Relaxed structures: P-3m1 Mg3Sb2(10-11) on Pn-3m SiC2N4(111)

4 cells of Mg3Sb2(10-11) on 2 of SiC2N4(111), with [1-210] along [10-1]; the film is strained by +3.0% and −1.0% in the plane and −1.3% along its normal. The learned potential PET-MAD placed the film on the substrate, for up to three pairs of terminations. DFT then relaxed up to 6 Å on each side of the interface, with the rest of the substrate held and the rest of the film rigid, and the same atoms of each slab alone.

The strained slab of P-3m1 Mg3Sb2(10-11) alone (84 Mg and 56 Sb atoms), relaxed in r2SCAN+rVV10:
140
Lattice="9.3895 0 0 0 16.2631 0 0 0 35.84" pbc="T T F"
Mg 3.92 7.475 6.853
Mg 8.615 7.474 6.852
Mg 0.793 15.606 6.853
Mg 5.487 15.605 6.852
Sb 3.138 0.732 7.183
Sb 7.832 0.732 7.182
Sb 1.575 8.864 7.183
Sb 6.271 8.864 7.183
Sb 3.964 4.862 7.88
Sb 8.659 4.861 7.88
Sb 0.75 12.993 7.881
Sb 5.444 12.992 7.88
Mg 1.644 3.074 7.973
Mg 6.339 3.074 7.973
Mg 3.07 11.205 7.973
Mg 7.766 11.205 7.972
Mg 1.607 6.329 8.709
Mg 6.302 6.329 8.709
Mg 3.107 14.46 8.708
Mg 7.801 14.46 8.708
Mg 3.557 1.1 10.005
Mg 8.252 1.1 10.005
Mg 1.156 9.232 10.005
Mg 5.851 9.232 10.005
Sb 1.199 2.568 10.758
Sb 5.895 2.568 10.758
Sb 3.513 10.7 10.758
Sb 8.208 10.7 10.758
Mg 3.731 4.694 11.016
Mg 8.425 4.694 11.016
Mg 0.986 12.826 11.017
Mg 5.682 12.825 11.018
Sb 1.22 6.72 11.478
Sb 5.915 6.719 11.478
Sb 3.493 14.851 11.478
Sb 8.188 14.851 11.478
Mg 1.183 0.039 12.113
Mg 5.877 0.039 12.113
Mg 3.53 8.171 12.113
Mg 8.225 8.171 12.113
Mg 1.183 3.001 13.514
Mg 5.877 3.001 13.514
Mg 3.53 11.133 13.514
Mg 8.225 11.133 13.514
Sb 3.53 4.469 14.139
Sb 8.224 4.469 14.139
Sb 1.182 12.601 14.139
Sb 5.877 12.601 14.139
Mg 1.182 6.524 14.524
Mg 5.877 6.524 14.524
Mg 3.53 14.656 14.524
Mg 8.225 14.656 14.524
Sb 1.183 0.45 14.907
Sb 5.877 0.45 14.907
Sb 3.53 8.581 14.907
Sb 8.225 8.581 14.907
Mg 3.53 1.918 15.531
Mg 8.225 1.918 15.531
Mg 1.183 10.05 15.531
Mg 5.877 10.05 15.531
Mg 3.53 4.88 16.932
Mg 8.225 4.88 16.932
Mg 1.183 13.011 16.932
Mg 5.877 13.011 16.932
Sb 1.182 6.348 17.557
Sb 5.877 6.348 17.557
Sb 3.53 14.479 17.557
Sb 8.224 14.479 17.557
Mg 1.182 0.271 17.942
Mg 5.877 0.271 17.942
Mg 3.53 8.403 17.942
Mg 8.225 8.403 17.942
Sb 3.53 2.328 18.326
Sb 8.225 2.328 18.326
Sb 1.183 10.46 18.326
Sb 5.877 10.46 18.326
Mg 1.183 3.797 18.95
Mg 5.877 3.797 18.95
Mg 3.53 11.928 18.95
Mg 8.225 11.928 18.95
Mg 1.183 6.758 20.351
Mg 5.877 6.758 20.351
Mg 3.53 14.89 20.351
Mg 8.225 14.89 20.351
Sb 1.182 0.095 20.976
Sb 5.877 0.095 20.976
Sb 3.53 8.226 20.976
Sb 8.224 8.226 20.976
Mg 3.53 2.15 21.36
Mg 8.225 2.15 21.36
Mg 1.182 10.281 21.36
Mg 5.877 10.281 21.36
Sb 1.183 4.207 21.744
Sb 5.877 4.207 21.744
Sb 3.53 12.338 21.744
Sb 8.225 12.338 21.744
Mg 3.53 5.675 22.368
Mg 8.225 5.675 22.368
Mg 1.183 13.807 22.368
Mg 5.877 13.807 22.368
Mg 1.183 0.505 23.769
Mg 5.877 0.505 23.769
Mg 3.53 8.637 23.769
Mg 8.225 8.637 23.769
Sb 3.53 1.974 24.394
Sb 8.224 1.974 24.394
Sb 1.182 10.105 24.394
Sb 5.877 10.105 24.394
Mg 1.189 3.971 24.875
Mg 5.884 3.971 24.875
Mg 3.537 12.102 24.875
Mg 8.231 12.102 24.875
Sb 3.528 6.079 25.121
Sb 8.222 6.079 25.121
Sb 1.18 14.211 25.121
Sb 5.875 14.211 25.121
Mg 1.185 7.567 25.811
Mg 5.88 7.567 25.811
Mg 3.532 15.699 25.811
Mg 8.227 15.699 25.811
Mg 3.525 2.392 27.183
Mg 8.22 2.392 27.183
Mg 1.178 10.524 27.183
Mg 5.873 10.524 27.183
Sb 1.179 3.839 27.957
Sb 5.873 3.839 27.957
Mg 3.534 5.814 27.96
Mg 8.228 5.814 27.96
Sb 3.526 11.971 27.957
Sb 8.221 11.971 27.957
Mg 1.186 13.946 27.96
Mg 5.881 13.946 27.96
Sb 1.18 7.856 28.644
Sb 5.874 7.856 28.644
Sb 3.527 15.987 28.644
Sb 8.222 15.987 28.644
Mg 1.18 1.2 28.948
Mg 5.875 1.2 28.948
Mg 3.527 9.332 28.948
Mg 8.222 9.332 28.948
